Relaxed surfaces of In3GaSb4 (P-43m)

Miller indices refer to the conventional cell with roughly a = 6.5 Å. A slab's termination, or an adsorbate's site, needn't be the most stable one. Unless it was free, the lattice is the bulk crystal's, which may come from another functional.

A (320) slab (6 Ga, 18 In and 24 Sb atoms), relaxed in r2SCAN+rVV10 with the first 20 atoms held:
48
Lattice="6.4177 0 0 0 23.1392 0 0 0 26.3384" pbc="T T F"
In 3.209 9.79 11.159
Ga 0 21.359 11.159
Sb 1.546 12.031 11.523
Sb 4.871 0.364 11.588
In 0 2.67 12.049
In 3.209 14.24 12.049
Sb 4.871 4.976 12.51
Sb 1.546 16.448 12.574
Ga 0 7.12 12.939
In 3.209 18.689 12.939
Sb 1.546 20.93 13.303
Sb 4.871 9.264 13.367
In 3.209 0 13.829
In 0 11.57 13.829
Sb 4.871 13.875 14.29
Sb 1.546 2.209 14.354
In 3.209 4.45 14.719
Ga 0 16.019 14.719
Sb 1.546 6.691 15.083
Sb 4.871 18.164 15.147
Sb 5.489 0.859 7.567
Sb 4.787 5.521 7.765
Ga 6.091 3.274 8.428
Sb 4.605 10.335 8.728
Sb 0.965 22.07 8.721
In 5.909 7.827 8.939
In 3.182 0.629 9.302
Sb 4.595 14.609 9.576
Sb 1.815 3.08 9.917
Ga 5.87 12.325 9.942
In 3.301 5.409 10.182
Sb 4.633 19.387 10.543
In 5.846 16.874 10.743
Sb 1.555 7.542 10.812
In 2.976 9.075 15.4
In 0.07 20.458 15.665
In 2.691 13.514 16.002
Sb 4.888 22.815 16.102
Sb 1.335 11.088 16.374
Ga 6.393 1.866 16.465
In 5.446 7.399 16.516
Sb 5.137 4.272 16.91
In 2.719 17.827 16.863
Sb 1.127 15.542 17.109
In 2.716 22.298 17.752
In 3.098 2.89 18.021
Sb 1.365 19.918 18.156
Sb 1.117 1.266 18.859

A (311) slab (6 Ga, 18 In and 24 Sb atoms), relaxed in r2SCAN+rVV10 with the first 16 atoms held:
48
Lattice="9.0759 0 0 4.538 15.0507 0 0 0 24.5514" pbc="T T F"
In 2.269 6.157 11.04
In 6.807 6.157 11.04
In 4.538 13.682 11.04
Ga 9.076 13.682 11.04
Sb 9.076 1.418 11.436
Sb 4.538 1.269 11.506
Sb 6.725 8.918 11.576
Sb 11.427 8.918 11.576
In 2.269 2.052 12.975
In 6.807 2.052 12.975
Ga 4.538 9.578 12.975
In 9.076 9.578 12.975
Sb 4.538 12.215 13.441
Sb 9.076 12.364 13.371
Sb 2.187 4.814 13.511
Sb 6.889 4.814 13.511
Sb 9.055 9.784 7.317
Sb 2.083 2.378 7.415
Sb 6.931 2.433 7.428
Sb 4.506 9.736 7.397
In 10.452 14.936 7.736
In 9.995 7.239 7.834
In 7.6 14.874 7.801
Ga 3.612 7.377 7.94
Ga 9.055 2.597 9.02
In 4.493 2.717 8.96
In 6.815 10.077 8.979
In 11.285 10.273 9.011
Sb 9.056 5.271 9.607
Sb 4.554 5.488 9.55
Sb 6.888 12.903 9.684
Sb 11.262 13.028 9.669
In 4.508 5.21 15.005
Ga 9.142 5.369 14.995
In 6.785 12.692 15.01
In 11.372 12.887 15.023
Sb 4.526 8.055 15.197
Sb 2.192 0.476 15.373
Sb 6.6 0.749 15.549
Sb 9.069 8.139 15.49
Ga 4.241 1.81 16.295
In 9.058 1.89 16.381
In 6.681 9.325 16.402
In 11.45 9.363 16.38
Sb 9.849 4.345 17.424
Sb 3.68 4.066 17.499
Sb 5.984 11.731 17.612
Sb 12.156 11.77 17.587

A (311) slab (6 Ga, 18 In and 24 Sb atoms), relaxed in r2SCAN+rVV10 with the first 20 atoms held:
48
Lattice="9.0759 0 0 4.538 15.0507 0 0 0 25.95" pbc="T T F"
Sb 9.076 12.364 10.9
Sb 2.187 4.814 11.04
Sb 6.889 4.814 11.04
Sb 4.538 12.215 10.97
In 4.538 5.473 12.439
Ga 9.076 5.473 12.439
In 6.807 12.998 12.439
In 11.345 12.998 12.439
Sb 4.538 8.259 12.835
Sb 9.076 8.11 12.905
Sb 2.351 0.709 12.975
Sb 6.725 0.709 12.975
Ga 4.538 1.368 14.374
In 9.076 1.368 14.374
In 6.807 8.894 14.374
In 11.345 8.894 14.374
Sb 4.538 4.005 14.84
Sb 9.076 4.154 14.77
Sb 6.725 11.655 14.91
Sb 11.427 11.655 14.91
Sb 6.933 12.095 7.414
Sb 4.419 1.323 8.68
Sb 9.021 1.491 8.665
Sb 11.556 9.386 8.8
In 5.105 13.827 8.782
Ga 8.417 13.808 8.843
Sb 6.715 9.482 8.932
In 7.801 6.75 9.078
In 10.682 6.818 9.17
In 6.733 1.814 10.348
In 2.178 1.927 10.383
Ga 4.52 9.606 10.502
In 9.18 9.608 10.458
Ga 4.501 12.277 16.329
In 9.116 12.484 16.327
In 2.285 4.407 16.435
In 6.841 4.68 16.424
Sb 3.969 0.188 16.734
Sb 2.3 7.27 16.782
Sb 6.985 7.601 16.932
Sb 13.572 14.975 16.885
In 6.494 0.95 17.511
Ga 9.346 8.742 17.6
In 4.508 8.765 17.713
In 9.774 2.576 17.913
Sb 9.903 11.02 18.737
Sb 3.741 11.233 18.736
Sb 7.185 3.302 18.88

A (310) slab (6 Ga, 18 In and 24 Sb atoms), relaxed in r2SCAN+rVV10 with the first 24 atoms held:
48
Lattice="6.4177 0 0 0 20.2944 0 0 0 29.5608" pbc="T T F"
Sb 1.546 1.052 12.17
In 0 6.088 12.244
Ga 0 16.236 12.244
Sb 1.546 11.125 12.317
Sb 4.871 18.191 13.222
In 3.209 3.044 13.258
Sb 4.871 8.191 13.295
In 3.209 13.191 13.258
Sb 1.546 15.258 14.199
In 0 0 14.273
Sb 1.546 5.037 14.347
Ga 0 10.147 14.273
Sb 4.871 2.103 15.325
In 3.209 7.103 15.288
Sb 4.871 12.103 15.251
In 3.209 17.25 15.288
Sb 1.546 9.169 16.229
Ga 0 4.059 16.302
In 0 14.206 16.302
Sb 1.546 19.243 16.376
In 3.209 1.015 17.317
Sb 4.871 6.015 17.28
In 3.209 11.162 17.317
Sb 4.871 16.309 17.354
Sb 1.1 3.078 8.087
In 3.141 1.37 8.512
Sb 5.131 19.981 9.178
In 2.647 4.814 9.731
Sb 1.287 7.211 9.92
Sb 1.222 17.338 10.083
Ga 6.328 1.879 10.228
In 3.25 15.596 10.539
Sb 4.88 3.935 11.172
In 3.15 19.198 11.189
Sb 5.247 13.948 11.284
In 2.784 8.79 11.63
In 5.975 8.428 17.962
Sb 1.855 3.467 18.232
Ga 6.376 18.32 18.324
Sb 1.568 13.215 18.414
In 0.023 1.661 19.031
In 3.124 15.397 19.396
Sb 4.62 20.007 19.514
Sb 4.557 10.126 19.648
Ga 5.869 12.374 19.743
Sb 1.731 17.749 20.342
In 6.356 15.855 21.004
Sb 4.552 13.907 21.477

A (310) slab (9 Ga, 27 In and 36 Sb atoms), relaxed in r2SCAN+rVV10 with the first 24 atoms held:
72
Lattice="6.4177 0 0 0 20.2944 0 0 0 35.6491" pbc="T T F"
Sb 4.871 2.103 15.325
In 3.209 7.103 15.288
Sb 4.871 12.103 15.251
In 3.209 17.25 15.288
Sb 1.546 9.169 16.229
Ga 0 4.059 16.302
In 0 14.206 16.302
Sb 1.546 19.243 16.376
In 3.209 1.015 17.317
Sb 4.871 6.015 17.28
In 3.209 11.162 17.317
Sb 4.871 16.309 17.354
Sb 1.546 3.081 18.258
In 0 8.118 18.332
Ga 0 18.265 18.332
Sb 1.546 13.155 18.406
In 3.209 5.074 19.347
In 3.209 15.221 19.347
Sb 4.871 20.221 19.31
Sb 4.871 10.221 19.383
Sb 1.546 17.287 20.288
In 0 2.029 20.361
Sb 1.546 7.066 20.435
Ga 0 12.177 20.361
Sb 1.071 3.127 8.16
In 3.13 1.435 8.567
Sb 5.124 20.031 9.189
In 2.685 4.85 9.755
Sb 1.42 7.302 9.925
Sb 1.176 17.354 10.11
Ga 6.332 1.891 10.305
In 3.218 15.635 10.543
Sb 4.882 3.965 11.238
Sb 5.242 13.973 11.194
In 3.161 19.177 11.181
In 2.77 8.984 11.718
In 0.021 6.185 12.143
Sb 1.283 11.316 12.076
Sb 1.583 1.023 12.21
Ga 0.013 16.178 12.288
In 3.253 13.076 13.144
Sb 4.86 18.16 13.221
In 3.173 3.074 13.317
Sb 4.93 8.262 13.329
Ga 0.118 10.27 14.241
Sb 1.618 15.203 14.204
Sb 1.488 5.079 14.317
In 6.397 20.269 14.275
Sb 4.898 4.15 21.433
Sb 4.811 14.066 21.369
In 3.191 19.302 21.375
In 3.347 8.997 21.46
Sb 1.581 11.12 22.263
In 6.364 16.197 22.313
Ga 0.038 6.148 22.436
Sb 1.558 1.026 22.46
Sb 4.862 18.311 23.415
In 3.21 3.117 23.482
In 3.209 13.065 23.498
Sb 4.707 7.78 23.654
In 5.957 10.255 23.97
Ga 6.377 0.032 24.371
Sb 1.816 5.498 24.423
Sb 1.548 15.193 24.416
In 6.402 3.641 25.118
In 3.091 17.373 25.43
Sb 4.608 1.679 25.612
Sb 4.651 12.025 25.729
Ga 5.88 14.325 25.774
Sb 1.69 19.704 26.411
In 6.308 17.799 27.032
Sb 4.513 15.837 27.488

A (100) slab with N added as an adsorbate (2 Ga, 6 In, 1 N and 8 Sb atoms, net moment 1 μB), relaxed in RPBE with the first 11 atoms held:
17
Lattice="6.6101 0 0 0 6.6101 0 0 0 27.5602" pbc="T T F"
In 3.305 0 7.296
Sb 5.345 1.827 7.52
Sb 1.265 4.783 7.52
Ga 0 0 9.243
In 3.305 3.305 9.158
Sb 1.621 1.585 10.823
Sb 4.989 5.025 10.823
In 0 3.305 12.496
In 3.305 0 12.564
Sb 5.025 1.621 14.237
Sb 1.585 4.989 14.237
Ga 0.048 0.06 15.844
In 3.063 3.073 15.895
N 5.586 5.486 16.903
In 6.326 3.413 17.151
Sb 1.829 1.105 17.633
Sb 3.76 5.384 17.785

A (100) slab with N added as an adsorbate (2 Ga, 6 In, 1 N and 8 Sb atoms), relaxed in RPBE with the first 11 atoms held:
17
Lattice="6.6101 0 0 0 6.6101 0 0 0 27.5602" pbc="T T F"
In 3.305 0 7.296
Sb 5.345 1.827 7.52
Sb 1.265 4.783 7.52
Ga 0 0 9.243
In 3.305 3.305 9.158
Sb 1.621 1.585 10.823
Sb 4.989 5.025 10.823
In 0 3.305 12.496
In 3.305 0 12.564
Sb 5.025 1.621 14.237
Sb 1.585 4.989 14.237
Ga 0.061 0.07 15.801
In 3.204 3.201 15.898
Sb 4.742 5.339 17.302
Sb 2.016 1.04 17.577
In 0.21 2.942 18.549
N 5.823 4.663 18.844

A (100) slab with N added as an adsorbate (2 Ga, 6 In, 1 N and 8 Sb atoms, net moment 1 μB), relaxed in RPBE with the first 11 atoms held:
17
Lattice="6.6101 0 0 0 6.6101 0 0 0 27.5602" pbc="T T F"
In 3.305 0 7.296
Sb 5.345 1.827 7.52
Sb 1.265 4.783 7.52
Ga 0 0 9.243
In 3.305 3.305 9.158
Sb 1.621 1.585 10.823
Sb 4.989 5.025 10.823
In 0 3.305 12.496
In 3.305 0 12.564
Sb 5.025 1.621 14.237
Sb 1.585 4.989 14.237
In 3.446 3.47 15.751
Ga 6.559 6.511 15.971
N 0.926 0.648 17.453
Sb 4.576 5.404 17.518
Sb 2.863 1.155 17.639
In 0.139 0.138 19.527

A (100) slab (2 Ga, 6 In and 8 Sb atoms), relaxed in RPBE with the first 11 atoms held:
16
Lattice="6.6101 0 0 0 6.6101 0 0 0 27.5602" pbc="T T F"
In 3.305 0 7.296
Sb 5.345 1.827 7.52
Sb 1.265 4.783 7.52
Ga 0 0 9.243
In 3.305 3.305 9.158
Sb 1.621 1.585 10.823
Sb 4.989 5.025 10.823
In 0 3.305 12.496
In 3.305 0 12.564
Sb 5.025 1.621 14.237
Sb 1.585 4.989 14.237
Ga 0.005 0.008 15.886
In 3.311 3.31 15.936
In 0.011 3.315 17.041
Sb 2.129 1.028 17.507
Sb 4.493 5.591 17.508

A (210) slab (8 Ga, 24 In and 32 Sb atoms), relaxed in r2SCAN+rVV10 with the first 24 atoms held:
64
Lattice="12.8353 0 0 0 14.3503 0 0 0 25.8203" pbc="T T F"
Sb 1.546 12.172 10.836
Sb 7.964 12.172 10.836
In 3.209 0 11.475
In 9.626 0 11.475
In 0 7.175 11.475
In 6.418 7.175 11.475
Sb 1.546 2.179 12.115
Sb 7.964 2.179 12.115
Sb 4.871 9.406 12.219
Sb 11.289 9.406 12.219
In 3.209 4.305 12.91
In 9.626 4.305 12.91
Ga 0 11.48 12.91
Ga 6.418 11.48 12.91
Sb 4.871 13.555 13.602
Sb 11.289 13.555 13.602
Sb 1.546 6.432 13.706
Sb 7.964 6.432 13.706
In 0 1.435 14.345
In 6.418 1.435 14.345
In 3.209 8.61 14.345
In 9.626 8.61 14.345
Sb 1.546 10.789 14.985
Sb 7.964 10.789 14.985
Sb 0.948 3.455 7.692
Sb 11.134 10.974 7.678
Sb 5.326 10.107 7.847
In 2.031 0.817 7.97
Sb 8.63 2.712 8.05
Ga 0.03 9.298 8.378
In 12.773 13.184 8.661
In 2.84 5.021 8.91
In 8.923 5.385 9.036
Sb 7.589 8.066 8.975
In 5.914 12.55 8.96
Sb 4.726 0.756 9.148
Sb 10.875 1.086 9.201
Sb 1.837 7.79 9.359
Ga 6.612 2.652 9.874
In 3.413 10.171 9.928
In 9.539 9.941 9.999
Ga 12.683 2.868 10.098
Sb 5.003 4.788 10.672
Sb 11.234 5.02 10.7
Sb 4.817 3.59 15.12
Sb 11.42 3.822 15.148
Ga 6.265 5.742 15.722
In 3.121 13.019 15.821
Ga 0.195 5.958 15.946
In 9.83 12.789 15.893
Sb 8.255 0.82 16.461
Sb 4.457 7.525 16.62
Sb 11.143 7.854 16.672
Sb 1.171 0.544 16.845
In 2.506 3.225 16.785
In 9.258 3.589 16.911
In 12.331 10.411 16.86
In 6.355 9.776 17.159
Ga 6.447 13.662 17.442
Sb 2.213 5.898 17.77
In 8.448 7.794 17.85
Sb 11.744 12.854 17.974
Sb 7.365 5.156 18.129
Sb 4.717 11.987 18.142

A (110) slab (5 Ga, 15 In and 20 Sb atoms), relaxed in r2SCAN+rVV10 with the first 16 atoms held:
40
Lattice="6.4177 0 0 0 9.0759 0 0 0 34.8432" pbc="T T F"
Ga 0 0 14.059
Sb 4.871 2.187 14.059
In 0 4.538 14.059
Sb 4.871 6.889 14.059
Sb 1.546 0 16.246
In 3.209 2.269 16.328
In 3.209 6.807 16.328
Sb 1.546 4.538 16.411
In 0 0 18.597
Sb 4.871 2.351 18.597
Ga 0 4.538 18.597
Sb 4.871 6.725 18.597
Sb 1.546 4.538 20.784
Sb 1.546 0 20.949
In 3.209 2.269 20.866
In 3.209 6.807 20.866
Sb 1.445 0 6.899
Sb 1.183 4.538 7.09
In 2.735 2.315 7.782
In 2.735 6.761 7.782
In 0.049 0 9.374
Sb 4.896 2.354 9.543
Ga 0.029 4.538 9.493
Sb 4.896 6.722 9.543
Sb 1.552 4.538 11.707
Sb 1.494 0 11.832
In 3.195 2.244 11.806
In 3.195 6.832 11.806
Ga 6.4 0 23.105
In 6.387 4.538 23.101
Sb 4.838 2.181 23.176
Sb 4.838 6.895 23.176
Sb 1.553 0 25.281
Sb 1.575 4.538 25.426
In 3.238 2.256 25.532
In 3.238 6.82 25.532
Ga 5.949 4.538 27.093
In 5.914 0 27.177
Sb 4.67 2.396 27.99
Sb 4.67 6.68 27.99

A (100) slab with In4Sb4 beyond the crystal's formula (4 Ga, 16 In and 20 Sb atoms), relaxed in r2SCAN+rVV10:
40
Lattice="6.4177 0 0 0 12.8353 0 0 0 30.5006" pbc="T T F"
Sb 4.246 8.623 7.104
Sb 2.172 10.63 7.104
In 0 3.209 8.163
In 0 9.626 8.723
In 3.605 6.964 9.241
In 2.813 12.289 9.241
Sb 1.385 1.596 10.367
Sb 5.033 4.822 10.367
Sb 1.372 7.944 10.578
Sb 5.045 11.308 10.578
In 3.209 3.209 11.861
In 3.209 9.626 12.011
Ga 0.045 0.088 12.137
Ga 6.373 6.33 12.137
Sb 4.833 1.611 13.568
Sb 1.585 4.807 13.568
Sb 4.845 7.949 13.607
Sb 1.572 11.304 13.607
In 3.209 0.042 15.25
In 0 3.209 15.25
In 3.209 6.376 15.25
In 0 9.626 15.25
Sb 1.585 1.611 16.932
Sb 4.833 4.807 16.932
Sb 1.572 7.949 16.893
Sb 4.845 11.304 16.893
Ga 6.373 0.088 18.364
Ga 0.045 6.33 18.364
In 3.209 9.626 18.489
In 3.209 3.209 18.64
Sb 5.045 7.944 19.922
Sb 1.372 11.308 19.922
Sb 5.033 1.596 20.134
Sb 1.385 4.822 20.134
In 2.813 6.964 21.26
In 3.605 12.289 21.26
In 0 9.626 21.778
In 0 3.209 22.338
Sb 2.172 8.623 23.397
Sb 4.246 10.63 23.397
